Relaxed point defects in TiO2 (P42/mnm)

Each is one defect in a periodic cell, named by the atoms that it adds and removes. Nearby atoms may have rearranged, and its site needn't be the most stable one. Unless it was free, the lattice is the bulk crystal's, which may come from another functional.

One interstitial Fe atom (FeO52Ti26, charge +1, atomic moments summing to 3 μB), loosely relaxed in r2SCAN:
79
Lattice="9.1936 0 -2.9537 0 4.5968 -8.861 4.5968 9.1936 0" pbc="T T T"
Ti 6.884 6.968 -10.36
O 8.282 10.037 -10.363
O 10.172 12.904 -10.396
O 8.24 5.492 -10.284
O 10.13 8.358 -10.316
Ti 11.525 11.428 -10.319
Ti 4.889 4.524 -8.862
Fe 2.312 4.603 -8.859
Ti 9.272 4.608 -8.87
O 6.016 6.027 -8.859
O 10.6 6.019 -8.87
O 1.219 6.213 -8.865
O 3.238 7.784 -8.863
O 7.818 7.806 -8.868
Ti 4.606 9.197 -8.862
O 5.98 10.611 -8.864
O 7.997 12.183 -8.862
O 12.441 12.367 -8.874
Ti 9.202 9.201 -8.85
O 10.591 10.628 -8.846
O 0.976 3.775 -7.461
O 3.646 5.426 -7.461
O 8.31 5.499 -7.41
Ti 6.958 6.914 -7.382
Ti 2.294 6.978 -7.36
O 5.532 8.315 -7.39
O 10.125 8.309 -7.388
O 8.285 10.035 -7.352
O 3.705 10.072 -7.378
O 12.924 10.081 -7.37
Ti 6.917 11.409 -7.375
Ti 11.606 11.463 -7.383
O 5.585 3.72 -7.33
O 3.214 3.188 -5.918
O 7.821 3.199 -5.898
Ti 4.561 4.608 -5.931
Ti 9.169 4.6 -5.92
O 5.984 6.023 -5.925
O 10.588 6.027 -5.92
O 3.236 7.802 -5.897
O 7.824 7.773 -5.898
Ti 4.648 9.158 -5.905
Ti 9.242 9.203 -5.897
O 5.996 10.595 -5.893
O 10.592 10.601 -5.921
O 10.128 3.765 -4.467
Ti 6.901 6.87 -4.459
O 12.827 10.079 -4.489
Ti 2.31 2.305 -4.434
Ti 6.809 2.334 -4.437
O 0.917 3.707 -4.434
O 5.489 3.718 -4.449
O 3.697 5.505 -4.445
O 8.288 5.49 -4.43
Ti 2.321 6.928 -4.407
Ti 11.45 6.888 -4.437
O 5.522 8.293 -4.419
O 10.103 8.3 -4.408
O 8.301 10.092 -4.431
Ti 8.925 0.079 -2.956
O 3.222 3.204 -2.973
O 7.821 3.171 -2.972
Ti 4.569 4.643 -2.957
Ti 9.215 4.593 -2.966
O 5.983 5.997 -2.967
O 12.395 7.772 -2.959
O 1.407 1.416 -2.948
O 5.972 1.432 -2.944
O 10.594 5.993 -2.949
O 3.234 7.775 -2.938
O 7.811 7.78 -2.948
Ti 4.664 9.189 -2.93
Ti 9.137 9.192 -2.947
Ti 2.299 2.39 -1.491
O 5.513 3.727 -1.486
O 3.686 5.484 -1.474
Ti 6.927 6.814 -1.505
O 3.645 0.83 -1.404
O 5.574 8.374 -1.403

One interstitial Fe atom (FeO52Ti26, charge +3, atomic moments summing to 1 μB), loosely relaxed in r2SCAN:
79
Lattice="9.1936 0 -2.9537 0 4.5968 -8.861 4.5968 9.1936 0" pbc="T T T"
Ti 6.885 6.982 -10.378
O 10.171 12.92 -10.392
O 8.24 5.477 -10.287
O 10.126 8.335 -10.336
O 8.287 10.06 -10.344
Ti 11.525 11.415 -10.304
Fe 2.31 4.601 -8.864
Ti 4.908 4.556 -8.877
O 10.599 6.043 -8.859
O 1.279 6.133 -8.859
O 6.001 6.05 -8.866
O 3.242 7.785 -8.856
O 7.827 7.801 -8.873
Ti 4.608 9.198 -8.861
O 5.977 10.613 -8.87
O 7.94 12.264 -8.867
O 12.467 12.362 -8.882
Ti 9.265 4.642 -8.835
Ti 9.213 9.174 -8.845
O 10.592 10.617 -8.843
O 1.07 3.838 -7.524
O 3.532 5.365 -7.536
O 8.313 5.493 -7.418
Ti 6.936 6.935 -7.381
O 5.544 8.33 -7.386
O 10.135 8.318 -7.38
O 3.699 10.059 -7.373
O 8.287 10.052 -7.371
O 12.925 10.074 -7.354
Ti 6.903 11.381 -7.368
Ti 11.589 11.483 -7.394
O 5.576 3.733 -7.348
Ti 2.304 7.01 -7.339
O 3.219 3.168 -5.924
O 7.82 3.188 -5.897
Ti 4.567 4.575 -5.899
Ti 9.165 4.586 -5.922
O 5.958 6.029 -5.945
O 10.584 6.024 -5.912
O 3.255 7.778 -5.902
O 7.829 7.775 -5.906
Ti 4.643 9.157 -5.904
Ti 9.244 9.215 -5.894
O 5.975 10.621 -5.907
O 10.593 10.611 -5.921
O 5.488 3.724 -4.463
Ti 6.902 6.884 -4.482
O 12.837 10.066 -4.47
Ti 2.309 2.305 -4.435
Ti 6.828 2.312 -4.424
O 0.936 3.719 -4.433
O 10.126 3.747 -4.448
O 3.682 5.487 -4.447
O 8.278 5.481 -4.438
Ti 2.32 6.914 -4.384
Ti 11.472 6.868 -4.438
O 5.536 8.312 -4.418
O 10.1 8.307 -4.4
O 8.282 10.081 -4.433
O 3.243 3.178 -2.959
O 7.822 3.182 -2.976
Ti 4.573 4.644 -2.958
Ti 9.203 4.618 -2.97
O 5.964 6.021 -2.963
O 7.813 7.756 -2.959
O 12.411 7.75 -2.953
Ti 4.66 9.22 -2.959
Ti 9.143 9.159 -2.982
Ti 8.907 0.048 -2.939
O 1.402 1.438 -2.941
O 5.943 1.437 -2.935
O 10.584 5.996 -2.946
O 3.26 7.769 -2.919
Ti 2.316 2.418 -1.498
O 5.518 3.742 -1.491
O 3.674 5.469 -1.478
Ti 6.919 6.782 -1.526
O 3.551 0.767 -1.344
O 5.684 8.436 -1.33

One interstitial Ni atom (NiO52Ti26, charge +2, atomic moments summing to 2 μB), loosely relaxed in r2SCAN:
79
Lattice="9.1936 0 -2.9537 0 4.5968 -8.861 4.5968 9.1936 0" pbc="T T T"
Ti 6.876 6.971 -10.361
O 10.158 12.906 -10.379
O 8.234 5.483 -10.283
O 10.117 8.342 -10.317
O 8.274 10.047 -10.345
Ti 11.512 11.415 -10.303
Ni 2.3 4.597 -8.853
Ti 9.29 4.607 -8.888
O 6.01 6.03 -8.85
O 10.599 6.017 -8.865
O 1.245 6.171 -8.855
O 3.224 7.782 -8.855
O 7.814 7.807 -8.861
Ti 4.598 9.194 -8.854
O 5.974 10.607 -8.854
O 7.953 12.217 -8.854
O 12.435 12.36 -8.87
Ti 4.9 4.543 -8.848
Ti 9.211 9.189 -8.831
O 10.582 10.617 -8.837
O 0.992 3.787 -7.475
O 3.613 5.406 -7.476
O 8.306 5.496 -7.409
Ti 6.962 6.922 -7.376
O 5.525 8.315 -7.381
O 10.115 8.305 -7.377
O 8.281 10.039 -7.35
O 3.693 10.067 -7.369
O 12.918 10.077 -7.357
Ti 6.928 11.376 -7.365
Ti 11.609 11.465 -7.375
O 5.571 3.72 -7.327
Ti 11.511 6.922 -7.334
Ti 2.286 6.999 -7.346
O 3.2 3.183 -5.913
O 7.81 3.196 -5.89
Ti 4.542 4.603 -5.925
Ti 9.147 4.598 -5.941
O 5.969 6.022 -5.922
O 10.577 6.017 -5.913
O 3.229 7.791 -5.897
O 7.815 7.775 -5.888
Ti 4.642 9.153 -5.9
Ti 9.246 9.195 -5.861
O 5.983 10.601 -5.894
O 10.582 10.596 -5.912
O 10.111 3.753 -4.451
Ti 6.881 6.867 -4.469
O 12.821 10.073 -4.474
Ti 2.301 2.299 -4.424
Ti 6.784 2.327 -4.429
O 0.911 3.704 -4.429
O 5.474 3.715 -4.445
O 3.683 5.496 -4.437
O 8.276 5.486 -4.424
Ti 11.43 6.872 -4.427
O 5.515 8.296 -4.41
O 10.086 8.295 -4.391
O 8.287 10.087 -4.418
Ti 8.894 0.056 -2.953
O 3.215 3.19 -2.955
O 7.809 3.175 -2.964
Ti 9.181 4.6 -2.969
O 5.969 6.002 -2.95
O 12.381 7.762 -2.951
O 1.402 1.415 -2.935
O 5.957 1.432 -2.931
Ti 4.556 4.64 -2.947
O 10.578 5.985 -2.94
O 3.229 7.77 -2.926
O 7.792 7.775 -2.936
Ti 4.658 9.188 -2.922
Ti 9.1 9.183 -2.913
Ti 2.269 2.416 -1.483
O 5.504 3.726 -1.479
O 3.673 5.477 -1.467
Ti 6.914 6.792 -1.501
O 3.608 0.81 -1.372
O 5.584 8.386 -1.371

One interstitial Ni atom (NiO52Ti26, charge +4), loosely relaxed in r2SCAN:
79
Lattice="9.1936 0 -2.9537 0 4.5968 -8.861 4.5968 9.1936 0" pbc="T T T"
Ti 6.875 6.99 -10.386
O 10.151 12.92 -10.39
O 8.236 5.485 -10.286
O 10.108 8.329 -10.349
O 8.279 10.073 -10.329
Ti 11.511 11.408 -10.301
Ni 2.297 4.604 -8.864
Ti 4.932 4.569 -8.87
O 10.599 6.043 -8.864
O 1.283 6.102 -8.862
O 5.989 6.061 -8.863
O 3.223 7.787 -8.859
O 7.823 7.812 -8.873
Ti 4.602 9.2 -8.859
O 5.968 10.615 -8.865
O 7.907 12.3 -8.864
O 12.453 12.364 -8.887
Ti 9.285 4.682 -8.838
Ti 9.232 9.16 -8.837
O 10.589 10.619 -8.84
O 1.103 3.859 -7.582
O 3.489 5.353 -7.586
O 8.31 5.499 -7.424
Ti 6.944 6.958 -7.393
O 5.534 8.339 -7.388
O 10.128 8.314 -7.376
O 3.685 10.057 -7.375
O 8.286 10.058 -7.38
O 12.914 10.079 -7.352
Ti 6.916 11.341 -7.36
Ti 11.592 11.511 -7.397
O 5.565 3.73 -7.344
Ti 2.291 7.045 -7.332
O 5.939 6.039 -5.955
O 3.202 3.171 -5.925
O 7.808 3.198 -5.896
Ti 4.548 4.536 -5.885
Ti 9.137 4.58 -5.934
O 10.578 6.024 -5.914
O 3.255 7.774 -5.904
O 7.806 7.779 -5.904
Ti 4.626 9.161 -5.912
Ti 9.254 9.218 -5.886
O 5.952 10.634 -5.909
O 10.577 10.608 -5.923
O 5.471 3.727 -4.463
Ti 6.853 6.877 -4.511
O 12.821 10.076 -4.475
Ti 2.297 2.294 -4.431
Ti 6.795 2.294 -4.425
O 0.92 3.726 -4.435
O 10.101 3.746 -4.436
O 3.673 5.483 -4.448
O 8.258 5.491 -4.441
Ti 11.451 6.847 -4.434
Ti 2.334 6.913 -4.359
O 5.52 8.323 -4.415
O 10.079 8.305 -4.395
O 8.27 10.08 -4.43
O 3.237 3.169 -2.957
O 7.799 3.189 -2.977
Ti 9.155 4.647 -2.981
O 5.936 6.029 -2.958
O 12.396 7.747 -2.956
Ti 9.103 9.11 -2.98
Ti 4.643 9.253 -2.975
O 1.393 1.442 -2.94
O 5.935 1.443 -2.93
Ti 4.555 4.645 -2.945
O 10.566 5.997 -2.946
O 3.256 7.769 -2.91
O 7.788 7.762 -2.95
Ti 13.451 9.24 -2.945
Ti 2.279 2.468 -1.502
O 5.507 3.747 -1.489
O 3.656 5.466 -1.475
Ti 6.901 6.762 -1.536
O 3.489 0.752 -1.284
O 5.698 8.451 -1.283

One interstitial Ni atom (NiO52Ti26, charge +1, atomic moments summing to 1 μB), loosely relaxed in r2SCAN:
79
Lattice="9.1936 0 -2.9537 0 4.5968 -8.861 4.5968 9.1936 0" pbc="T T T"
Ti 6.879 6.965 -10.362
O 10.154 12.898 -10.372
O 8.237 5.49 -10.29
O 10.115 8.338 -10.319
O 8.277 10.051 -10.343
Ti 11.51 11.421 -10.301
Ni 2.301 4.597 -8.854
Ti 4.877 4.554 -8.856
Ti 9.276 4.6 -8.887
O 10.599 6.015 -8.87
O 1.244 6.153 -8.852
O 3.219 7.782 -8.852
O 7.814 7.803 -8.86
Ti 4.598 9.194 -8.854
O 5.979 10.607 -8.856
O 7.954 12.236 -8.856
O 12.408 12.369 -8.862
O 6.019 6.026 -8.848
Ti 9.207 9.192 -8.832
O 10.581 10.608 -8.84
O 0.919 3.727 -7.423
O 3.648 5.441 -7.447
O 8.295 5.499 -7.384
Ti 6.967 6.916 -7.37
O 5.518 8.309 -7.384
O 10.111 8.305 -7.376
O 8.28 10.049 -7.359
O 3.699 10.074 -7.37
O 12.915 10.08 -7.37
Ti 6.918 11.407 -7.371
Ti 11.604 11.464 -7.376
O 5.56 3.719 -7.334
Ti 11.511 6.919 -7.346
Ti 2.283 6.982 -7.347
O 3.196 3.19 -5.916
O 7.812 3.19 -5.89
Ti 4.549 4.608 -5.939
Ti 9.158 4.591 -5.935
O 5.978 6.018 -5.912
O 10.584 6.006 -5.916
O 3.223 7.796 -5.899
O 7.808 7.785 -5.886
Ti 4.644 9.158 -5.895
Ti 9.235 9.202 -5.866
O 5.998 10.588 -5.895
O 10.579 10.602 -5.912
Ti 6.88 6.871 -4.457
O 12.831 10.073 -4.466
Ti 2.301 2.299 -4.424
Ti 6.788 2.328 -4.427
O 0.908 3.695 -4.429
O 5.476 3.712 -4.432
O 10.112 3.742 -4.442
O 3.688 5.501 -4.437
O 8.28 5.486 -4.426
Ti 11.425 6.876 -4.432
O 5.51 8.292 -4.41
O 10.097 8.292 -4.417
O 8.291 10.096 -4.418
O 3.2 3.203 -2.953
O 7.811 3.183 -2.961
Ti 4.554 4.634 -2.952
Ti 9.184 4.598 -2.969
O 12.373 7.766 -2.953
Ti 8.918 0.045 -2.945
O 1.406 1.408 -2.932
O 5.984 1.423 -2.939
O 5.976 5.996 -2.948
O 10.578 5.989 -2.941
O 3.22 7.773 -2.936
O 7.791 7.778 -2.932
Ti 4.649 9.184 -2.908
Ti 9.116 9.19 -2.914
Ti 2.28 2.385 -1.477
O 5.499 3.718 -1.477
O 3.681 5.483 -1.464
Ti 6.917 6.809 -1.5
O 3.682 0.87 -1.425
O 5.55 8.352 -1.401

One interstitial Ni atom (NiO128Ti64, charge +3, atomic moments summing to 1 μB), relaxed in r2SCAN:
193
Lattice="-9.1936 -9.1936 0 9.1936 -9.1936 0 0 -9.1936 11.8147" pbc="T T T"
O 1.296 -16.895 -0.001
O -1.382 -15.2 0.001
Ti -0.003 -13.79 0
Ti 4.619 -13.764 0.002
O 1.394 -12.392 0
O -5.893 -10.687 -0.001
O -1.413 -10.585 0
O 7.776 -10.609 0
Ni -6.895 -9.194 -0.001
Ti 4.605 -9.207 0.003
Ti 8.893 -9.144 0
O -3.178 -7.78 0
O 1.394 -7.791 0.001
O 6.01 -7.803 -0.001
O -5.977 -5.995 0
O -1.394 -6.001 0.001
O 3.203 -5.997 0
Ti 4.6 -4.598 0
O 1.38 -3.2 0
O -8.171 -9.99 1.347
O -5.624 -8.4 1.343
O -0.94 -17.498 1.528
Ti -2.328 -16.048 1.477
Ti 2.318 -15.955 1.528
O -3.695 -14.684 1.472
O 0.915 -14.669 1.482
O -5.512 -12.914 1.482
O -0.901 -12.898 1.471
O 3.695 -12.893 1.482
Ti -6.914 -11.629 1.528
Ti -2.251 -11.52 1.486
Ti 2.297 -11.483 1.469
Ti 6.891 -11.525 1.515
O -3.657 -10.083 1.528
O 0.896 -10.092 1.47
O 5.506 -10.096 1.482
O -0.911 -8.292 1.482
O 3.702 -8.298 1.471
Ti -2.278 -6.867 1.507
Ti 2.305 -6.898 1.47
O -3.681 -5.479 1.474
O 0.904 -5.495 1.483
O -0.916 -3.715 1.475
O 1.41 -16.969 2.943
Ti 4.623 -13.764 2.95
O -6.008 -10.612 2.943
O 7.848 -10.613 2.931
Ti 0.005 -9.195 2.941
Ti 4.608 -9.189 2.94
O -3.253 -7.776 2.931
Ti 0.072 -18.367 2.98
O -3.208 -16.973 2.96
O -1.397 -15.182 2.951
O 3.233 -15.198 2.963
Ti -4.58 -13.804 2.994
Ti -0.007 -13.774 2.995
O -7.829 -12.384 2.965
O -3.199 -12.399 2.951
O 1.389 -12.386 2.951
O 6 -12.38 2.967
O -1.388 -10.608 2.958
O 3.198 -10.593 2.951
Ti -4.66 -9.212 2.981
O 1.4 -7.796 2.951
O -1.403 -6.009 2.967
O 3.209 -6.001 2.951
Ti -0.018 -4.63 2.953
O 0.916 -19.279 4.434
O -0.878 -17.49 4.406
O 3.681 -17.496 4.434
Ti -2.276 -16.093 4.418
O -3.689 -14.687 4.439
O 0.902 -14.688 4.426
O 5.502 -14.686 4.433
O -5.498 -12.894 4.426
O -0.908 -12.894 4.438
O 3.695 -12.892 4.423
O 8.29 -12.897 4.432
Ti -2.322 -11.497 4.424
Ti 2.294 -11.495 4.405
Ti 6.938 -11.461 4.447
O -3.72 -10.093 4.405
O 0.903 -10.087 4.434
O 5.511 -10.088 4.426
O -0.914 -8.301 4.425
O 3.694 -8.302 4.434
Ti -2.341 -6.932 4.441
Ti 2.315 -6.896 4.409
O 0.902 -5.497 4.423
Ti 2.293 -16.09 4.478
Ti -6.879 -11.488 4.474
O 1.396 -21.586 5.909
O -1.397 -19.774 5.916
Ti -0.002 -18.38 5.932
Ti 4.6 -18.394 5.934
O -3.199 -17.002 5.897
O 1.393 -16.981 5.912
O -5.993 -15.19 5.904
O -1.399 -15.203 5.915
O 3.201 -15.189 5.91
Ti -4.589 -13.781 5.929
Ti -0.011 -13.805 5.929
Ti 4.608 -13.777 5.885
O -3.197 -12.378 5.914
O 1.396 -12.392 5.904
O 5.996 -12.379 5.899
O -5.989 -10.6 5.914
O -1.398 -10.58 5.898
O 3.204 -10.601 5.902
Ti -0.003 -9.188 5.88
Ti 4.599 -9.202 5.882
O -3.199 -7.808 5.915
O 1.392 -7.788 5.9
O -1.399 -6.011 5.9
Ti -0.008 -4.608 5.885
Ti -6.911 -16.093 7.34
Ti 2.304 -11.493 7.335
O -0.908 -22.088 7.375
Ti -2.321 -20.683 7.396
Ti 2.282 -20.686 7.405
O -3.719 -19.286 7.408
O 0.903 -19.28 7.38
O -5.512 -17.496 7.38
O -0.915 -17.495 7.388
O 3.694 -17.495 7.38
Ti -2.341 -16.122 7.367
Ti 2.303 -16.087 7.409
Ti 6.919 -16.085 7.389
O -8.292 -14.688 7.388
O -3.693 -14.685 7.381
O 0.902 -14.69 7.39
O 5.504 -14.688 7.376
O -5.498 -12.892 7.39
O -0.905 -12.895 7.381
O 3.694 -12.895 7.387
Ti -2.256 -11.456 7.372
O -3.683 -10.087 7.389
O 0.916 -10.086 7.379
O -0.877 -8.295 7.408
Ti -0.017 -22.971 8.82
Ti -4.67 -18.409 8.834
O -5.961 -15.198 8.849
O -1.403 -15.202 8.846
Ti 4.604 -13.809 8.819
O -3.194 -12.38 8.847
Ti 0.064 -9.176 8.833
O -3.2 -21.593 8.863
O 1.388 -21.58 8.862
O -1.389 -19.802 8.854
O 3.198 -19.786 8.863
Ti -0.012 -18.393 8.874
Ti 4.592 -18.387 8.873
O -7.783 -16.969 8.871
O -3.251 -16.969 8.883
O 1.398 -16.989 8.863
O 5.985 -16.974 8.855
O 3.207 -15.195 8.863
O 7.796 -15.183 8.863
Ti -4.578 -13.758 8.861
Ti -0.027 -13.818 8.864
O 1.364 -12.384 8.85
O -1.344 -10.611 8.882
O 3.187 -10.612 8.871
O 0.915 -23.861 10.332
O -0.901 -22.091 10.342
O 3.693 -22.087 10.331
Ti -2.269 -20.728 10.337
Ti 2.292 -20.684 10.343
O -3.656 -19.278 10.286
O 0.895 -19.284 10.343
O 5.508 -19.289 10.332
O -0.909 -17.486 10.332
O 3.701 -17.49 10.343
O 8.254 -17.498 10.286
Ti -2.295 -16.058 10.298
Ti 2.299 -16.099 10.344
Ti 6.848 -16.062 10.327
Ti -6.876 -15.952 10.286
O -3.681 -14.674 10.339
O 0.902 -14.688 10.332
O 5.498 -14.684 10.342
O -0.915 -12.908 10.339
O 3.682 -12.914 10.333
Ti 2.279 -11.628 10.286
Ti -2.319 -11.52 10.306
O -5.619 -17.592 10.467
O 1.027 -9.989 10.47
O -3.215 -21.575 11.813
O 5.991 -21.581 11.813
O 3.203 -19.79 11.813
Ti -4.296 -18.437 11.813
Ti -0.009 -18.375 11.811
Ti -0.023 -13.818 11.812
